Relaxed point defects in K2CuAs (Cmcm)

Each is one defect in a periodic cell, named by the atoms that it adds and removes. Nearby atoms may have rearranged, and its site needn't be the most stable one. Unless it was free, the lattice is the bulk crystal's, which may come from another functional.

K in place of one As atom (As11Cu12K25, charge -1, atomic moments summing to 0.5 μB), relaxed in r2SCAN+rVV10:
48
Lattice="9.9384 0 0 0 0 11.5474 4.9692 -11.3043 0" pbc="T T T"
Cu 9.894 -7.574 0.036
Cu 0.221 -0.423 0.245
K 8.327 -10.31 1.43
K 11.551 -10.271 1.434
K 5.055 -8.899 1.368
K 3.175 -6.081 1.436
K 6.735 -5.912 1.438
As 9.931 -5.69 1.435
K 1.801 -2.82 1.445
K 8.349 -2.663 1.428
As 5.057 -2.028 1.429
Cu 0.22 -0.411 2.597
Cu 9.926 -7.577 2.824
Cu 4.952 -3.698 3.017
As 9.96 -9.363 4.35
As 4.924 -5.604 4.329
K 3.222 -1.053 4.272
K 6.685 -1.072 4.289
K 11.55 -4.884 4.365
K 8.262 -4.843 4.355
K 13.136 -8.582 4.51
K 6.793 -8.538 4.51
As 9.919 -1.827 4.464
Cu 4.942 -3.721 5.717
Cu 4.961 -11.283 5.85
Cu 9.919 -7.592 5.847
K 8.232 -10.305 7.2
K 11.635 -10.306 7.203
As 4.977 -9.39 7.21
K 3.252 -6.36 7.194
K 6.585 -6.338 7.2
As 9.893 -5.721 7.217
K 1.688 -2.696 7.206
K 8.236 -2.698 7.209
As 4.965 -1.948 7.205
Cu 4.966 -11.268 8.591
Cu 9.909 -7.594 8.581
Cu 4.934 -3.72 8.692
K 6.782 -8.509 9.871
K 13.076 -8.547 9.867
As 9.909 -1.845 9.936
As 9.913 -9.376 10.068
As 4.912 -5.607 10.076
K 11.542 -4.868 10.064
K 8.247 -4.836 10.068
K 3.212 -1.054 10.147
K 6.678 -1.062 10.126
Cu 4.951 -3.703 11.392

Cu in place of one As atom (As11Cu13K24, charge -2), relaxed in r2SCAN+rVV10:
48
Lattice="9.9384 0 0 0 0 11.5474 4.9692 -11.3043 0" pbc="T T T"
Cu 9.814 -0.215 0.261
K 11.625 -10.195 1.412
Cu 4.975 -9.456 1.432
K 3.322 -6.336 1.446
K 6.639 -6.324 1.415
As 9.95 -5.69 1.43
K 1.681 -2.687 1.4
As 4.983 -2.003 1.433
K 8.264 -10.199 1.45
K 8.265 -2.68 1.466
Cu 0.171 -0.202 2.627
Cu 9.979 -7.521 2.871
Cu 4.97 -3.746 2.951
K 13.379 -8.763 4.181
K 6.713 -8.62 4.293
K 8.274 -4.862 4.328
K 11.62 -4.863 4.328
K 6.65 -1.062 4.282
K 3.206 -1.039 4.267
As 10.027 -9.304 4.372
As 4.975 -5.551 4.406
As 9.875 -1.8 4.414
Cu 4.957 -3.716 5.827
Cu 9.966 -7.525 5.851
Cu 9.939 -0.01 5.866
K 8.22 -10.219 7.201
K 11.641 -10.208 7.203
As 4.963 -9.413 7.213
K 3.269 -6.487 7.172
K 6.675 -6.489 7.243
As 9.947 -5.656 7.227
K 1.697 -2.682 7.202
K 8.222 -2.704 7.219
As 4.957 -1.846 7.203
Cu 9.906 -7.519 8.61
Cu 4.966 -3.714 8.586
Cu 9.926 -0.009 8.562
As 4.971 -5.55 10.005
As 9.962 -1.804 10.011
As 9.825 -9.324 10.052
K 13.139 -8.624 10.113
K 11.624 -4.853 10.081
K 8.269 -4.838 10.099
K 3.256 -1.067 10.143
K 6.707 -1.033 10.139
K 6.492 -8.746 10.24
Cu 9.886 -7.527 11.544
Cu 4.976 -3.743 11.457

Cu in place of one As atom (As11Cu13K24, charge -4), relaxed in r2SCAN+rVV10:
48
Lattice="9.9384 0 0 0 0 11.5474 4.9692 -11.3043 0" pbc="T T T"
Cu 0.095 -0.105 0.159
K 11.672 -10.18 1.402
Cu 4.983 -9.412 1.431
K 3.331 -6.31 1.42
K 6.617 -6.296 1.44
As 9.94 -5.697 1.406
K 1.668 -2.654 1.438
K 8.319 -2.608 1.444
K 8.218 -10.182 1.464
As 4.999 -2.012 1.455
Cu 9.932 -0.089 2.723
Cu 9.937 -7.548 2.823
Cu 4.971 -3.717 3.023
K 6.587 -8.635 4.265
K 13.23 -8.613 4.267
K 8.283 -4.901 4.321
K 11.622 -4.937 4.334
K 3.195 -1.031 4.264
K 6.741 -1.003 4.26
As 9.931 -9.307 4.363
As 9.943 -1.987 4.364
As 4.979 -5.559 4.457
Cu 14.898 -11.303 5.584
Cu 4.965 -3.702 5.846
Cu 9.93 -7.559 5.876
K 8.226 -10.218 7.21
K 11.65 -10.217 7.21
As 4.966 -9.569 7.184
K 3.27 -6.513 7.226
K 6.673 -6.523 7.23
K 1.679 -2.679 7.202
K 8.233 -2.682 7.178
As 4.945 -1.809 7.186
As 9.937 -5.687 7.254
Cu 9.927 -7.549 8.65
Cu 4.94 -3.677 8.587
Cu 9.932 -0.002 8.757
As 4.953 -5.538 9.988
As 9.899 -1.948 10.028
As 9.96 -9.385 10.057
K 13.283 -8.668 10.146
K 8.231 -4.857 10.112
K 11.599 -4.879 10.095
K 6.682 -1.077 10.144
K 6.672 -8.628 10.153
K 3.175 -1.023 10.17
Cu 4.948 -3.706 11.415
Cu 9.912 -7.553 11.524

Cu in place of one As atom (As11Cu13K24, charge -1, atomic moments summing to 0.4 μB), relaxed in r2SCAN+rVV10:
48
Lattice="9.9384 0 0 0 0 11.5474 4.9692 -11.3043 0" pbc="T T T"
Cu 9.934 -7.53 0.011
Cu 9.941 -0.257 0.257
K 8.241 -10.217 1.439
K 11.637 -10.214 1.429
Cu 4.973 -9.476 1.435
K 3.323 -6.342 1.44
K 6.643 -6.325 1.426
As 9.954 -5.696 1.436
K 1.707 -2.727 1.43
K 8.248 -2.714 1.432
As 4.977 -1.964 1.431
Cu 9.974 -0.261 2.607
Cu 9.95 -7.525 2.867
Cu 4.965 -3.728 2.926
As 9.949 -9.332 4.331
K 13.277 -8.684 4.256
K 6.637 -8.644 4.269
K 8.274 -4.851 4.337
K 11.623 -4.85 4.337
K 3.247 -1.065 4.291
K 6.669 -1.077 4.293
As 4.98 -5.536 4.376
As 9.924 -1.779 4.42
Cu 9.945 -7.528 5.785
Cu 4.961 -3.709 5.806
Cu 14.901 -11.299 5.875
K 8.237 -10.2 7.204
K 11.638 -10.198 7.207
As 4.966 -9.396 7.214
K 3.288 -6.442 7.198
K 6.652 -6.449 7.222
As 9.944 -5.702 7.213
K 1.697 -2.685 7.206
K 8.226 -2.699 7.211
As 4.959 -1.859 7.208
Cu 14.893 -11.297 8.555
Cu 9.932 -7.528 8.644
Cu 4.956 -3.709 8.611
As 4.965 -5.54 10.039
As 9.919 -1.786 10
As 9.906 -9.336 10.091
K 13.225 -8.645 10.148
K 8.267 -4.848 10.085
K 11.613 -4.844 10.08
K 3.239 -1.072 10.129
K 6.667 -1.065 10.127
K 6.585 -8.682 10.174
Cu 4.963 -3.725 11.478

Cu in place of one As atom (As11Cu13K24, charge -3, atomic moments summing to 0.5 μB), relaxed in r2SCAN+rVV10:
48
Lattice="9.9384 0 0 0 0 11.5474 4.9692 -11.3043 0" pbc="T T T"
Cu 9.943 -0.174 0.208
K 11.658 -10.183 1.409
Cu 4.982 -9.448 1.432
K 3.327 -6.338 1.441
K 6.626 -6.32 1.42
As 9.946 -5.688 1.422
K 1.67 -2.664 1.424
As 4.993 -2.002 1.445
K 8.238 -10.186 1.454
K 8.3 -2.633 1.452
Cu 0.072 -0.159 2.677
Cu 9.964 -7.531 2.852
Cu 4.978 -3.734 2.98
K 13.299 -8.686 4.252
K 6.65 -8.635 4.273
K 8.284 -4.879 4.314
K 11.618 -4.887 4.324
K 3.2 -1.029 4.263
K 6.702 -1.019 4.275
As 9.978 -9.306 4.37
As 4.977 -5.552 4.428
As 9.91 -1.883 4.41
Cu 4.958 -3.704 5.828
Cu 9.938 -0.034 5.813
Cu 9.945 -7.539 5.861
K 8.219 -10.215 7.202
K 11.645 -10.208 7.211
As 4.964 -9.453 7.198
K 3.27 -6.495 7.198
K 6.678 -6.503 7.236
As 9.948 -5.671 7.239
K 1.689 -2.695 7.204
K 8.215 -2.717 7.193
As 4.947 -1.832 7.199
Cu 9.917 -7.53 8.632
Cu 4.957 -3.701 8.595
Cu 9.914 -0.038 8.57
As 4.961 -5.544 10.004
As 9.917 -1.866 9.997
As 9.888 -9.35 10.055
K 13.222 -8.651 10.13
K 11.611 -4.866 10.095
K 8.259 -4.841 10.108
K 6.685 -1.05 10.137
K 6.586 -8.687 10.165
K 3.203 -1.037 10.156
Cu 4.958 -3.72 11.438
Cu 9.902 -7.541 11.544

As in place of one Cu atom (As25Cu23K48, charge +2), relaxed in r2SCAN+rVV10:
96
Lattice="9.9384 -7.5362 0 9.9384 7.5362 0 0 0 17.3212" pbc="T T T"
Cu 14.858 -3.768 0.002
Cu 9.932 0.032 0.018
As 10.039 -5.949 1.377
K 8.254 -2.68 1.449
K 11.629 -2.689 1.427
As 4.978 -1.954 1.434
As 14.897 -1.953 1.44
K 16.523 1.112 1.397
K 3.399 1.086 1.478
K 6.688 1.089 1.467
K 13.199 1.096 1.471
As 9.932 1.848 1.463
K 8.237 4.876 1.469
K 11.622 4.906 1.479
Cu 5.006 -3.764 2.885
Cu 9.974 0.003 2.883
Cu 4.999 3.775 2.889
Cu 0.083 -0.013 3.047
K 8.264 -4.885 4.35
As 9.958 -1.849 4.289
K 6.671 -1.095 4.339
K 13.232 -1.09 4.346
K 16.59 -1.094 4.344
As 4.997 1.957 4.33
As 14.936 1.951 4.321
K 11.644 2.668 4.347
K 11.668 -4.857 4.372
K 3.316 -1.119 4.366
K 8.274 2.664 4.355
As 9.945 5.682 4.406
Cu 5.014 -3.775 5.771
Cu 0.036 -0.004 5.816
Cu 9.961 -0.041 5.754
Cu 5.003 3.769 5.777
As 9.958 -5.719 7.241
K 8.277 -2.671 7.213
K 11.631 -2.668 7.227
As 4.989 -1.958 7.213
As 14.918 -1.956 7.223
K 3.31 1.088 7.225
K 6.661 1.084 7.208
K 13.253 1.098 7.209
K 16.6 1.09 7.23
As 9.956 1.779 7.197
K 8.255 4.84 7.256
K 11.632 4.84 7.269
Cu 9.938 -7.498 8.726
Cu 5.002 -3.767 8.66
Cu 9.98 -0.008 8.665
Cu 5.005 3.757 8.658
K 8.246 -4.844 10.104
K 11.627 -4.845 10.11
As 9.947 -1.799 10.132
K 3.308 -1.104 10.09
K 6.662 -1.087 10.08
K 13.225 -1.089 10.083
K 16.576 -1.087 10.101
As 4.971 1.935 10.094
As 14.909 1.964 10.115
K 8.258 2.659 10.073
K 11.62 2.665 10.089
As 9.946 5.742 10.148
Cu 4.946 3.746 11.534
Cu 5 -3.753 11.551
Cu 9.936 0.036 11.561
Cu 9.92 7.503 11.647
K 8.266 -2.615 12.938
As 9.921 -5.693 13.011
K 11.61 -2.661 13.001
As 14.866 -1.964 12.963
As 4.981 -1.942 12.998
K 3.283 1.09 12.967
K 6.644 1.098 12.969
K 13.194 1.084 12.964
K 16.551 1.082 13.006
As 9.919 1.854 13.009
K 8.204 4.821 12.96
K 11.657 4.822 12.957
Cu 14.85 -3.777 14.408
Cu 9.891 0.022 14.434
Cu 14.862 3.774 14.43
Cu 9.91 -7.471 14.453
K 8.049 -4.6 15.771
K 16.423 -1.164 15.816
K 11.575 -4.838 15.88
As 9.905 -1.788 15.895
K 3.342 -1.084 15.875
K 13.152 -1.071 15.865
K 6.651 -1.036 15.877
As 4.928 1.966 15.873
As 14.814 1.955 15.865
K 11.599 2.633 15.907
K 8.217 2.653 15.899
As 10.053 5.665 15.851
As 19.085 0.151 16.863
Cu 14.86 3.77 17.31

As in place of one Cu atom (As25Cu23K48, charge +1, atomic moments summing to 0.6 μB), relaxed in r2SCAN+rVV10:
96
Lattice="9.9384 -7.5362 0 9.9384 7.5362 0 0 0 17.3212" pbc="T T T"
Cu 14.856 -3.775 0.004
Cu 9.925 0.037 0.023
As 10.074 -5.928 1.421
K 11.632 -2.692 1.431
As 4.977 -1.954 1.441
K 16.537 1.105 1.41
K 8.254 -2.69 1.455
As 14.895 -1.963 1.454
K 3.414 1.086 1.472
K 6.693 1.092 1.466
K 13.208 1.092 1.469
As 9.942 1.854 1.47
K 8.245 4.915 1.453
K 11.613 4.921 1.479
Cu 5.007 -3.77 2.889
Cu 9.967 0.002 2.885
Cu 4.995 3.753 2.895
Cu 0.061 -0.009 3.071
As 9.955 -1.849 4.296
K 6.671 -1.097 4.338
K 13.232 -1.095 4.344
As 4.997 1.937 4.343
As 14.937 1.945 4.328
K 11.643 2.673 4.344
K 8.264 -4.887 4.364
K 11.668 -4.861 4.372
K 3.312 -1.12 4.365
K 16.59 -1.102 4.352
K 8.269 2.672 4.351
As 9.944 5.673 4.417
Cu 5.014 -3.777 5.775
Cu 0.021 -0.017 5.832
Cu 9.964 -0.034 5.757
Cu 5.004 3.76 5.779
As 9.951 -5.716 7.243
K 8.276 -2.67 7.225
K 11.63 -2.672 7.229
As 4.989 -1.96 7.22
As 14.915 -1.963 7.225
K 3.304 1.084 7.231
K 6.661 1.083 7.218
K 13.249 1.093 7.214
K 16.598 1.084 7.235
As 9.958 1.787 7.201
K 8.253 4.834 7.263
K 11.633 4.837 7.27
Cu 9.938 -7.502 8.721
Cu 5.004 -3.774 8.666
Cu 9.974 -0.007 8.663
Cu 4.982 3.747 8.663
K 8.244 -4.846 10.114
K 11.626 -4.846 10.113
As 9.952 -1.799 10.131
K 3.301 -1.102 10.098
K 6.658 -1.089 10.089
K 13.226 -1.092 10.095
K 16.573 -1.091 10.109
As 4.969 1.929 10.102
As 14.906 1.954 10.119
K 8.255 2.656 10.093
K 11.619 2.665 10.101
As 9.934 5.736 10.143
Cu 4.94 3.747 11.539
Cu 4.994 -3.757 11.554
Cu 9.946 0.036 11.562
Cu 19.846 -0.015 11.622
K 8.271 -2.608 12.942
As 9.908 -5.689 13.003
K 11.618 -2.671 13.009
As 14.874 -1.964 12.972
As 4.986 -1.939 12.998
K 3.27 1.09 12.978
K 6.635 1.098 12.978
K 13.196 1.082 12.979
K 16.548 1.08 13.011
As 9.919 1.852 13.013
K 8.222 4.836 12.969
K 11.654 4.836 12.96
Cu 14.855 -3.779 14.418
Cu 9.91 0.025 14.443
Cu 14.859 3.772 14.43
Cu 9.916 -7.474 14.459
K 8.051 -4.609 15.752
K 16.433 -1.161 15.831
K 11.553 -4.867 15.902
As 9.912 -1.785 15.902
K 3.341 -1.084 15.872
K 13.167 -1.085 15.884
K 6.646 -1.041 15.882
As 4.923 1.953 15.874
As 14.817 1.951 15.871
K 11.601 2.642 15.911
K 8.212 2.655 15.903
As 10.049 5.67 15.857
As 19.096 0.176 16.893
Cu 14.862 3.768 17.316

Cu in place of one As atom (As23Cu25K48, charge +2), relaxed in r2SCAN+rVV10:
96
Lattice="9.9384 -7.5362 0 9.9384 7.5362 0 0 0 17.3212" pbc="T T T"
Cu 5.004 -3.764 0.009
Cu 14.866 -3.766 0.012
Cu 9.941 7.496 0.197
K 8.188 -2.531 1.443
K 11.679 -2.52 1.442
As 4.963 -1.938 1.445
As 14.909 -1.936 1.445
K 3.301 1.052 1.447
K 6.638 1.099 1.443
K 13.232 1.097 1.444
K 16.574 1.055 1.445
As 9.93 1.798 1.444
K 8.194 4.757 1.445
K 11.68 4.754 1.445
Cu 9.941 -5.593 1.459
Cu 9.939 7.491 2.703
Cu 5.004 -3.767 2.879
Cu 14.867 -3.766 2.878
Cu 9.911 -0.004 2.907
As 9.934 -1.878 4.294
As 4.952 1.939 4.305
As 14.921 1.939 4.307
K 8.23 2.683 4.328
K 11.644 2.679 4.327
As 9.939 5.833 4.255
K 11.671 -4.807 4.45
K 3.349 -1.102 4.352
K 6.663 -1.074 4.361
K 13.211 -1.074 4.361
K 16.526 -1.103 4.354
K 8.201 -4.809 4.45
Cu 9.933 -0.026 5.709
Cu 9.936 -7.476 5.754
Cu 4.956 3.743 5.763
Cu 14.907 3.746 5.764
As 9.938 1.812 7.137
As 9.933 -5.718 7.246
As 4.965 -1.971 7.208
As 14.906 -1.979 7.213
K 3.301 1.085 7.248
K 6.646 1.097 7.226
K 13.229 1.092 7.225
K 8.242 4.867 7.231
K 11.631 4.872 7.234
K 8.258 -2.635 7.26
K 11.618 -2.635 7.26
K 16.567 1.089 7.253
Cu 9.94 0.047 8.641
Cu 19.852 -0.014 8.675
Cu 4.967 3.742 8.665
Cu 14.88 3.758 8.663
K 8.239 -4.835 10.105
K 11.632 -4.84 10.104
As 9.94 -1.751 10.105
K 3.283 -1.097 10.105
K 6.624 -1.093 10.105
K 13.252 -1.089 10.106
K 16.581 -1.104 10.106
As 4.973 1.928 10.106
As 14.894 1.943 10.106
K 8.252 2.664 10.106
K 11.618 2.668 10.106
As 9.928 5.696 10.104
Cu 19.852 -0.015 11.533
Cu 4.967 3.743 11.546
Cu 14.879 3.759 11.547
Cu 9.939 0.047 11.57
K 8.256 -2.638 12.95
As 9.933 -5.719 12.964
K 11.618 -2.639 12.95
As 4.963 -1.969 13.001
As 14.906 -1.977 12.996
K 3.3 1.084 12.961
K 6.647 1.097 12.985
K 13.226 1.094 12.986
K 16.566 1.091 12.957
K 8.243 4.869 12.983
K 11.63 4.872 12.979
As 9.937 1.814 13.072
Cu 4.951 3.745 14.444
Cu 14.904 3.747 14.443
Cu 9.936 -7.475 14.457
Cu 9.935 -0.028 14.496
K 8.203 -4.817 15.768
K 11.668 -4.814 15.766
K 6.662 -1.075 15.844
K 13.21 -1.074 15.845
As 9.933 -1.878 15.915
K 3.35 -1.1 15.862
K 16.524 -1.103 15.859
As 4.95 1.941 15.904
As 14.921 1.941 15.902
K 8.23 2.682 15.882
K 11.643 2.679 15.884
As 9.939 5.839 15.962
Cu 9.909 -0.004 17.302

One K vacancy (As24Cu24K47, charge -1), relaxed in r2SCAN+rVV10:
95
Lattice="9.9384 -7.5362 0 9.9384 7.5362 0 0 0 17.3212" pbc="T T T"
As 9.952 -5.776 1.438
K 8.904 -2.582 1.441
As 5.111 -1.968 1.443
As 15.05 -1.997 1.442
K 13.233 1.02 1.442
K 6.739 1.059 1.442
K 16.606 1.131 1.442
K 3.347 1.185 1.442
As 9.999 1.839 1.437
K 8.381 4.9 1.436
K 11.719 4.868 1.439
Cu 5.014 -3.775 2.889
Cu 0.067 0.005 2.934
Cu 5.102 3.739 2.891
Cu 9.982 0.092 2.974
K 11.684 -4.622 4.09
K 13.197 -1.2 4.121
K 8.271 -4.79 4.284
K 3.329 -1.053 4.311
K 6.673 -1.099 4.298
K 16.621 -1.065 4.319
As 5.009 1.937 4.349
As 14.916 1.944 4.336
K 8.277 2.714 4.327
As 9.929 -1.703 4.447
K 11.641 2.692 4.356
As 9.995 5.718 4.366
Cu 9.966 -7.48 5.747
Cu 4.997 -3.759 5.773
Cu 5.015 3.782 5.765
Cu 9.913 0.092 5.882
As 9.949 -5.652 7.174
K 8.268 -2.648 7.24
K 11.64 -2.646 7.2
As 4.987 -1.931 7.214
As 14.924 -1.921 7.191
K 3.284 1.145 7.16
K 6.675 1.11 7.212
K 13.21 1.071 7.172
K 16.6 1.118 7.195
K 8.285 4.92 7.213
K 11.643 4.909 7.231
As 9.943 1.931 7.288
Cu 9.948 -7.474 8.62
Cu 14.915 -3.728 8.647
Cu 5 -3.745 8.661
Cu 9.944 0.065 8.682
K 8.282 -4.838 10.1
K 11.631 -4.827 10.097
As 9.96 -1.775 10.099
K 16.593 -1.059 10.102
K 3.321 -1.031 10.104
K 6.668 -1.043 10.1
K 13.242 -1.05 10.102
As 4.969 1.995 10.103
As 14.934 1.968 10.104
K 8.245 2.771 10.104
K 11.659 2.751 10.101
As 9.956 5.812 10.101
Cu 5.002 -3.746 11.547
Cu 9.947 0.066 11.519
Cu 9.95 -7.474 11.582
Cu 14.918 -3.729 11.559
As 9.951 1.93 12.914
As 9.951 -5.651 13.026
K 11.643 -2.654 12.996
K 8.267 -2.649 12.962
As 4.989 -1.93 12.992
As 14.926 -1.923 13.015
K 3.284 1.144 13.046
K 6.679 1.104 12.992
K 13.217 1.067 13.03
K 16.604 1.118 13.009
K 8.286 4.918 12.99
K 11.646 4.905 12.972
Cu 9.94 0.073 14.298
Cu 9.973 -7.483 14.448
Cu 5 -3.759 14.433
Cu 5.018 3.78 14.44
As 9.934 -1.708 15.751
K 11.646 2.688 15.845
As 10 5.716 15.831
K 8.274 -4.792 15.92
K 3.335 -1.054 15.893
K 6.676 -1.103 15.912
K 16.621 -1.066 15.884
As 5.015 1.935 15.856
As 14.919 1.945 15.87
K 8.286 2.705 15.865
K 11.687 -4.625 16.115
K 13.196 -1.201 16.085
Cu 9.977 0.085 17.228
Cu 5.015 -3.776 17.319
Cu 0.066 0.001 17.264
Cu 5.104 3.737 17.316

One Cu vacancy (As24Cu23K48, charge -1), relaxed in r2SCAN+rVV10:
95
Lattice="9.9384 -7.5362 0 9.9384 7.5362 0 0 0 17.3212" pbc="T T T"
Cu 4.969 -3.767 0
Cu 9.939 -0.001 0
Cu 4.969 3.769 0
As 4.938 -1.939 1.438
As 14.939 -1.938 1.437
K 6.65 1.121 1.418
K 13.224 1.118 1.417
As 9.938 1.849 1.416
K 8.339 5.04 1.356
K 11.54 5.039 1.357
K 8.269 -2.688 1.465
K 11.609 -2.689 1.465
K 3.25 1.123 1.485
K 16.622 1.128 1.485
As 9.936 -5.646 1.611
Cu 9.937 0.05 2.882
Cu 5.01 3.791 2.889
Cu 14.866 3.789 2.89
Cu 9.937 -7.443 3.027
As 9.938 -1.749 4.35
K 3.264 -1.067 4.322
K 6.638 -1.068 4.315
K 13.237 -1.069 4.315
K 16.612 -1.064 4.321
As 4.989 1.973 4.34
As 14.884 1.972 4.341
K 8.265 2.728 4.288
K 11.609 2.728 4.288
K 8.256 -4.791 4.378
K 11.618 -4.791 4.378
As 9.939 5.73 4.381
Cu 9.938 -7.503 5.81
Cu 4.946 -3.742 5.779
Cu 14.926 -3.741 5.779
Cu 9.937 0.057 5.787
K 8.259 -2.66 7.218
K 11.617 -2.659 7.217
As 4.972 -1.932 7.229
As 14.902 -1.932 7.23
K 3.278 1.096 7.207
K 6.664 1.1 7.201
K 13.212 1.098 7.203
K 16.598 1.096 7.206
As 9.938 1.851 7.246
K 8.254 4.856 7.216
K 11.623 4.857 7.215
As 9.937 -5.685 7.256
Cu 4.968 -3.767 8.66
Cu 14.906 -3.767 8.66
Cu 9.938 0 8.66
Cu 9.936 7.536 8.66
K 8.253 -4.857 10.103
K 11.622 -4.856 10.104
As 9.939 -1.852 10.074
K 3.278 -1.095 10.112
K 6.665 -1.097 10.116
K 13.211 -1.099 10.118
K 16.598 -1.095 10.112
As 4.973 1.934 10.09
As 14.903 1.934 10.09
K 8.259 2.659 10.101
K 11.617 2.66 10.101
As 9.938 5.683 10.063
Cu 9.939 -0.057 11.533
Cu 4.948 3.743 11.542
Cu 14.93 3.742 11.542
Cu 9.939 7.501 11.508
As 9.938 -5.733 12.939
K 8.257 4.789 12.941
K 11.622 4.79 12.941
K 8.268 -2.728 13.031
K 11.611 -2.729 13.032
As 4.992 -1.971 12.979
As 14.886 -1.972 12.98
K 3.264 1.065 12.998
K 6.639 1.071 13.004
K 13.239 1.069 13.005
K 16.613 1.068 12.997
As 9.939 1.748 12.97
Cu 9.937 7.434 14.287
Cu 5.013 -3.788 14.43
Cu 14.865 -3.789 14.431
Cu 9.939 -0.05 14.438
As 9.941 5.642 15.708
K 3.255 -1.129 15.834
K 16.627 -1.121 15.835
As 9.939 -1.85 15.904
K 6.653 -1.116 15.902
K 13.226 -1.119 15.901
As 4.937 1.94 15.884
As 14.939 1.941 15.882
K 8.267 2.687 15.855
K 11.608 2.688 15.854
K 8.337 -5.039 15.961
K 11.537 -5.044 15.962
